Relaxed structures: amorphous As24Sb22Ga11.5Se42.5

A learned potential made each cell by melting and quenching, and set its density. DFT then relaxed only the atoms.

A cell of the glass (As19Ga9Sb18Se34), relaxed in r2SCAN-D3:
80
Lattice="13.1246 0 0 0 13.1246 0 0 0 13.1246" pbc="T T T"
Ga 6.296 1.461 0.158
Sb 9.405 3.867 0.274
Se 1.518 5.147 0.319
Se 8.285 6.97 0.321
As 7.352 9.25 0.428
Se 9.441 10.382 0.69
As 3.609 9.401 1.14
As 13.01 12.706 1.126
As 3.723 0.021 1.199
Se 12.624 1.975 1.303
Sb 3.878 4.459 1.258
Se 11.114 5.803 1.538
As 7.369 5.058 1.552
Sb 9.276 1.488 1.858
Se 13.018 8.435 2.128
Se 6.784 1.996 2.471
As 3.379 11.245 2.691
Sb 2.389 7.674 2.83
Ga 7.21 9.398 2.878
Se 2.667 2.901 2.973
Sb 12.421 4.397 3.454
Ga 10.038 6.703 3.528
Sb 1.06 12.246 3.515
Se 6.881 11.634 3.698
As 10.024 3.137 3.979
Se 8.348 4.91 4.006
Se 5.456 8.068 3.966
Se 9.283 8.879 4.046
Sb 12.843 9.797 4.288
As 4.287 2.531 4.725
Sb 5.016 10.421 5.026
Se 11.741 6.233 5.128
Se 2.078 8.958 5.059
Se 10.935 12.526 5.138
As 4.24 4.864 5.503
Se 13.08 2.581 5.659
Se 1.891 5.242 5.827
Ga 10.878 1.697 5.878
Sb 2.537 1.046 6.242
As 7.014 10.335 7.05
As 10.324 11.438 7.15
Sb 9.149 8.671 7.216
As 8.103 12.555 7.159
Se 4.589 12.708 7.225
As 6.718 2.614 7.27
Sb 8.651 4.537 7.529
Se 7.048 6.84 7.573
Ga 1.96 6.698 7.701
Se 12.887 7.94 7.688
Se 3.881 8.091 7.774
Sb 4.899 4.422 8.031
Se 10.334 2.14 8.174
Sb 12.717 3.347 8.338
As 11.406 6.033 8.261
Se 2.94 2.651 8.435
Se 0.626 0.291 8.809
As 12.228 11.711 9.026
Sb 4.302 0.644 9.587
As 6.69 1.864 9.627
Ga 0.15 9.358 9.631
As 7.882 12.784 9.618
Sb 6.325 10.532 9.662
Se 1.827 5.821 9.936
As 8.577 9.117 9.981
Ga 7.299 6.974 10.065
Ga 3.55 7.51 10.062
Se 8.603 4.841 10.232
Se 2.422 9.81 10.422
Sb 11.136 5.856 10.912
Se 11.124 12.299 11.007
Se 11.876 3.173 11.094
Se 5.365 7.005 11.469
Se 11.993 8.561 11.462
Ga 10.156 10.165 11.572
Se 8.451 1.413 12.26
Sb 0.97 2.826 12.42
Se 4.612 2.972 12.365
As 1.857 12.707 12.776
Sb 1.429 10.07 12.894
Se 5.495 12.324 12.95

A cell of the glass (As19Ga9Sb18Se34), relaxed in r2SCAN-D3:
80
Lattice="13.1246 0 0 0 13.1246 0 0 0 13.1246" pbc="T T T"
Ga 10.9 12.922 0.129
Se 6.305 3.425 0.244
Se 2.211 4.049 0.407
Se 4.883 10.429 0.354
Sb 1.108 11.089 0.422
As 8.42 5.904 0.6
As 8.093 8.332 0.786
Se 12.596 8.936 1.297
Ga 7.756 1.868 1.376
Se 9.724 11.284 1.397
Se 12.28 1.257 1.548
Sb 4.184 2.46 1.452
As 10.707 6.412 1.455
Se 6.229 0.161 1.945
As 4.504 6.883 1.853
Sb 1.395 6.109 2.385
Ga 4.96 9.262 2.417
As 0.275 12.504 2.621
Sb 12.103 4.513 2.761
Se 9.033 3.01 2.964
As 6.226 5.523 2.985
Se 2.287 0.616 3.054
As 9.861 7.387 3.568
Sb 11.72 9.368 3.687
As 4.711 3.7 3.769
Se 3.131 9.797 3.881
Se 6.857 9.968 3.912
Ga 6.82 12.414 4.044
As 2.456 4.468 4.276
Se 0.514 7.751 4.618
Se 5.869 6.856 5.003
Ga 8.703 2.12 5.143
Sb 11.594 6.044 5.157
As 12.506 2.325 5.261
Ga 2.761 0.221 5.353
Ga 4.903 10.278 5.373
Se 8.721 12.874 5.394
Se 5.053 12.701 5.829
Sb 11.908 12.798 5.866
Sb 3.079 6.292 6.151
Se 10.562 3.207 6.319
Sb 7.995 6.462 6.49
Se 1.171 12.011 6.489
Se 6.968 3.059 6.567
Se 2.936 2.214 6.831
Se 11.113 9.178 6.944
Sb 8.444 9.328 7.132
As 0.702 2.796 7.309
Se 5.155 9.161 7.503
As 0.826 5.327 7.707
Sb 4.411 4.596 8.014
As 3.175 10.413 8.08
Se 1.51 8.659 8.206
Se 11.343 13.088 8.414
Se 6.477 6.337 8.691
Sb 8.149 2.363 8.802
As 6.449 0.331 9.246
Sb 11.474 5.96 9.241
Sb 0.428 0.887 9.334
As 11.328 8.642 9.325
As 8.792 8.723 9.726
As 2.122 5.099 9.772
As 2.641 7.54 10.061
Se 4.642 1.604 10.186
Se 3.513 10.762 10.42
Sb 6.862 4.409 10.531
Se 9.205 11.063 10.52
Ga 2.972 13.078 10.502
Se 12.557 2.527 11.044
Se 9.17 5.303 11.441
As 12.961 5.697 11.374
Sb 7.285 12.525 11.627
Se 0.963 7.797 11.751
Se 12.436 11.756 11.792
Sb 6.23 8.814 12.03
Se 9.121 1.252 12.36
Se 4.933 6.656 12.628
Se 2.46 0.333 12.819
Sb 10.352 9.425 12.824
Ga 0.849 2.132 12.958

A cell of the glass (As19Ga10Sb17Se34), relaxed in r2SCAN-D3:
80
Lattice="13.1098 0 0 0 13.1098 0 0 0 13.1098" pbc="T T T"
Se 1.556 6.604 0.098
Se 7.719 0.681 0.383
Ga 2.818 10.64 0.605
Se 5.18 4.395 0.697
As 7.957 8.552 0.835
Ga 12.149 11.001 0.791
Se 11.685 0.215 1.069
Sb 11.702 3.149 1.216
Se 11.421 5.773 1.231
Sb 4.167 12.905 1.237
Sb 7.655 4.299 1.533
As 6.549 10.311 1.876
Se 2.087 3.795 2.448
As 7.299 6.851 2.545
Sb 9.658 8.074 2.807
Se 2.194 9.945 2.917
Sb 1.212 0.835 3.083
Sb 8.221 11.962 3.126
As 12.988 10.196 3.159
Se 6.848 2.755 3.473
As 13.093 3.138 3.53
Se 3.869 6.844 3.535
Se 0.184 6.511 3.892
Se 5.953 12.557 4.426
Se 10.247 1.121 4.462
Sb 3.834 3.569 4.452
Sb 5.875 8.202 4.478
Se 9.166 9.991 4.53
As 0.004 12.139 4.719
As 12.385 8.38 4.987
Se 2.854 1.165 5.079
Ga 8.569 2.753 5.12
Se 10.039 4.709 5.14
Ga 2.183 6.766 5.199
As 6.508 5.994 5.811
As 8.85 6.721 6.195
Sb 2.107 11.288 6.177
Se 2.331 4.627 6.437
Se 1.223 8.699 6.488
Sb 11.289 0.077 6.59
As 5.705 12.173 6.783
Se 5.172 9.793 6.986
Ga 11.257 4.062 7.212
Se 12.661 2.139 7.327
Se 5.373 2.505 7.265
As 7.77 2.267 7.398
As 8.135 12.237 7.394
Sb 8.457 9.52 7.682
Se 12.654 5.849 7.893
Se 5.405 6.616 7.862
Se 11.055 9.592 7.858
Ga 4.278 4.548 8.034
Se 0.784 11.8 8.375
As 9.092 3.98 8.541
As 8.665 6.454 8.645
Ga 11.012 7.325 8.737
Sb 2.223 0.731 9.217
Se 2.064 7.895 9.773
Sb 4.924 9.686 9.765
As 7.778 12.619 9.832
Se 3.222 4.087 10.172
Se 10.085 0.206 10.312
Se 4.21 12.302 10.261
Sb 7.758 9.976 10.451
Se 11.688 3.9 10.802
Sb 9.081 3.056 11.06
Se 11.345 7.941 11.122
Sb 5.167 3.039 11.55
Sb 3.601 6.921 11.636
Ga 0.603 8.1 11.634
As 1.082 0.973 11.751
Se 8.387 5.583 11.767
Ga 10.735 5.859 12.101
As 3.493 1.093 12.157
As 0.437 3.347 12.295
Se 0.811 10.539 12.321
Se 4.49 9.188 12.736
Ga 9.803 12.836 12.715
Se 10.024 10.48 12.969
As 6.286 11.859 13.032

A cell of the glass (As19Ga9Sb18Se34), relaxed in r2SCAN-D3:
80
Lattice="13.1246 0 0 0 13.1246 0 0 0 13.1246" pbc="T T T"
As 12.215 4.075 0.705
Se 9.129 8.202 0.733
Se 11.952 11.25 0.793
Se 3.178 11.41 0.939
Se 1.714 8.356 1.003
Se 8.042 4.456 1.089
Se 6.089 1.462 1.32
Se 1.413 4.562 1.255
Sb 3.585 0.832 1.577
Sb 7.16 6.821 1.705
Ga 0.861 10.511 1.664
Se 9.768 1.502 2.229
Se 7.871 11.096 2.334
Sb 0.461 6.687 2.525
Se 0.358 1.12 2.589
Ga 11.459 12.847 2.556
Ga 7.639 0.278 2.656
Se 4.392 5.109 2.799
Ga 3.512 10.762 3.307
Se 5.127 9.113 3.541
Se 1.217 10.642 4.075
Se 4.014 13.114 4.083
Ga 4.041 7.083 4.209
As 4.37 3.328 4.328
Se 9.246 8.146 4.446
As 10.974 11.459 4.52
Ga 9.32 2.175 4.615
Se 7.969 4.237 4.568
As 11.675 8.07 4.655
Sb 1.423 0.378 4.766
Se 1.73 6.91 4.807
Sb 8.382 11.059 4.876
Se 7.529 0.61 5.122
Se 2.018 3.216 5.143
Se 11.585 5.727 5.452
Ga 9.194 6.028 5.636
Se 11.205 2.266 6.014
Se 5.674 6.807 5.96
Sb 5.729 4.341 6.494
Sb 11.805 12.866 6.609
Sb 12.599 9.665 6.722
As 3.29 10.383 6.823
Ga 2.407 2.808 7.514
As 1.759 8.657 7.648
Se 4.053 1.043 7.699
As 5.314 9.561 7.786
Se 8.451 6.399 7.916
Sb 8.955 9.136 8.105
Se 3.382 4.861 8.266
Se 10.035 11.918 8.317
Sb 12.723 5.826 8.378
Se 0.288 2.479 8.631
As 11.452 8.345 8.655
As 2.266 12.331 8.699
Sb 10.164 4.627 9.065
As 4.291 7.921 9.306
Se 7.475 1.133 9.547
Ga 5.237 1.928 9.646
As 1.341 10.017 9.682
As 5.199 4.371 9.827
Sb 4.647 11.307 9.845
Sb 11.537 12.056 10.53
Se 0.797 5.998 10.697
Se 10.746 2.324 10.816
As 1.359 2.619 10.784
Sb 6.411 7.481 10.833
As 12.28 9.396 10.761
As 1.972 0.193 11.048
Se 9.924 6.13 11.147
As 3.243 9.35 11.068
Sb 8.974 9.37 11.421
Se 4.278 0.568 11.533
Sb 8.295 1.808 11.904
As 7.38 4.383 11.934
Se 6.421 9.952 11.869
Se 9.38 11.955 11.876
As 4.857 4.151 12.299
As 12.573 2.098 12.376
Sb 12.099 6.394 12.494
Sb 4.816 6.72 13.026

A cell of the glass (As20Ga9Sb17Se34), relaxed in r2SCAN-D3:
80
Lattice="13.1135 0 0 0 13.1135 0 0 0 13.1135" pbc="T T T"
As 4.903 1.728 0.019
Se 5.517 3.993 0.48
Se 10.793 3.709 0.664
Se 1.436 3.928 0.675
Ga 10.652 6.125 0.844
Se 3.117 7.277 0.799
Se 8.302 6.165 1.416
Se 9.347 10.01 1.598
As 8.011 0.935 1.939
As 10.243 0.278 2.021
Se 0.675 12.576 1.956
Se 12.471 6.729 2.352
As 12.796 10.489 2.474
Sb 12.898 3.963 2.659
Ga 8.146 8.207 2.671
Se 5.81 8.973 2.681
Sb 6.923 11.473 2.714
Sb 8.203 3.619 2.86
As 1.587 9.452 3.67
Se 4.716 12.559 3.762
As 5.7 3.503 3.963
Sb 1.763 0.411 4.106
Se 5.69 5.872 4.207
Se 2.274 3.902 4.274
Se 11.404 11.054 4.401
Sb 3.156 6.371 4.486
Ga 11.335 7.099 4.462
Se 9.139 7.882 4.842
Se 12.637 1.51 5.077
Se 8.9 0.562 5.344
As 7.257 10.484 5.252
Se 11.521 4.833 5.38
As 0.121 8.456 5.426
As 1.852 11.212 5.399
Sb 8.97 4.632 5.559
As 5.557 12.146 5.996
As 6.267 2.757 6.342
As 12.746 10.715 6.365
As 9.133 11.542 6.456
Sb 1.078 2.876 6.598
Sb 4.195 9.938 6.837
As 0.89 6.532 6.952
Se 2.571 0.855 7.091
Se 3.237 6.543 7.117
Sb 8.878 2.222 7.246
Se 6.325 8.408 7.503
As 4.314 3.231 7.733
As 6.223 4.867 7.748
As 11.012 7.076 8.241
Se 11.25 0.37 8.29
Se 10.258 9.293 8.464
Se 7.766 11.789 8.619
Se 0.149 7.725 8.863
Ga 7.91 9.277 9.026
As 5.454 1.804 9.402
Sb 0.89 11.038 9.531
Sb 0.403 0.811 9.567
Sb 3.766 10.917 9.554
As 6.907 3.776 9.909
Ga 9.643 12.694 9.882
Se 12.508 4.292 10.115
Se 3.82 8.364 10.296
Sb 10.344 5.707 10.502
Se 3.043 4.191 10.758
As 3.625 1.886 11.006
Se 7.822 8.262 11.184
Se 9.063 1.499 11.3
Sb 5.281 5.31 11.381
Se 10.65 11.182 11.487
Sb 1.68 7.567 11.755
Se 12.888 0.976 12.134
Se 11.34 7.443 12.109
Se 6.701 11.59 12.064
Ga 12.726 3.417 12.323
Ga 8.593 10.173 12.408
Sb 0.962 10.35 12.38
Ga 7.15 0.757 12.699
Ga 10.626 0.22 12.753
Sb 4.883 8.934 12.984
Se 3.384 11.099 12.967

A cell of the glass (As19Ga9Sb18Se34), relaxed in r2SCAN-D3:
80
Lattice="13.1246 0 0 0 13.1246 0 0 0 13.1246" pbc="T T T"
As 8.115 6.143 0.449
Sb 0.651 8.381 0.371
As 10.45 7.019 0.665
Se 4.136 9.923 1.046
Se 9.021 2.046 1.051
Sb 11.338 11.399 1.215
Sb 7.48 10.032 1.382
Sb 4.768 7.413 1.626
As 0.817 10.772 1.64
As 10.023 9.198 1.857
Se 3.873 3.853 1.985
As 1.614 4.679 1.954
As 2.175 7.08 2.204
Sb 6.013 1.198 2.443
Se 7.585 5.382 2.655
Ga 9.132 3.565 2.914
Sb 11.753 6.329 2.955
As 7.649 12.231 2.981
Se 11.516 3.835 3.112
Sb 3.444 0.113 3.365
Sb 10.36 12.653 3.702
Se 7.081 8.787 4.28
Ga 9.496 8.887 4.285
Se 4.211 11.037 4.448
Ga 1.976 7.191 4.71
Se 0.471 12.198 4.83
Sb 0.32 1.669 4.885
Se 0.47 8.997 4.931
Se 8.655 2.712 5.104
Se 10.387 6.85 5.071
Sb 6.725 11.189 5.269
As 2.982 1.857 5.427
Se 1.391 4.996 5.503
Se 10.104 10.85 5.517
Sb 7.392 4.864 5.802
Se 4.178 7.246 5.754
As 5.57 2.973 6.474
Ga 1.396 12.131 7.058
Ga 3.082 5.513 7.186
As 12.945 9.146 7.209
Se 3.267 0.442 7.295
Se 6.953 1.15 7.288
Sb 11.777 1.611 7.34
Sb 4.513 9.494 7.428
Se 8.895 5.885 7.693
Sb 12.907 6.474 7.885
Se 1.925 9.992 8.2
Se 4.418 3.894 8.341
As 7.848 9.98 8.587
Se 12.738 12.706 8.582
Se 13.108 3.329 8.828
Se 8.665 12.205 8.931
Se 2.061 6.621 9.018
Se 5.248 7.685 9.083
As 9.956 8.723 9.143
As 6.479 0.239 9.508
Se 4.854 11.668 9.504
As 7.661 5.631 9.707
Se 9.068 3.677 10.349
Se 11.848 6.69 10.31
Sb 1.378 1.475 10.446
Ga 11.472 4.338 10.465
Sb 6.549 9.243 10.795
Se 11.227 10.004 10.803
As 8.712 7.529 10.918
Se 10.71 1.034 11.045
Ga 9.895 11.913 11.135
Se 2.428 3.887 11.252
Se 6.021 2.853 11.877
Sb 2.878 9.513 11.931
Se 4.569 6.58 12.322
As 12.625 1.377 12.426
As 1.364 11.697 12.507
Se 7.902 11.736 12.508
Ga 8.346 3.771 12.714
As 0.92 5.091 12.693
Sb 5.357 0.363 12.85
As 12.018 3.754 12.761
Ga 4.32 4.237 12.809
Se 2.642 0.604 13.058
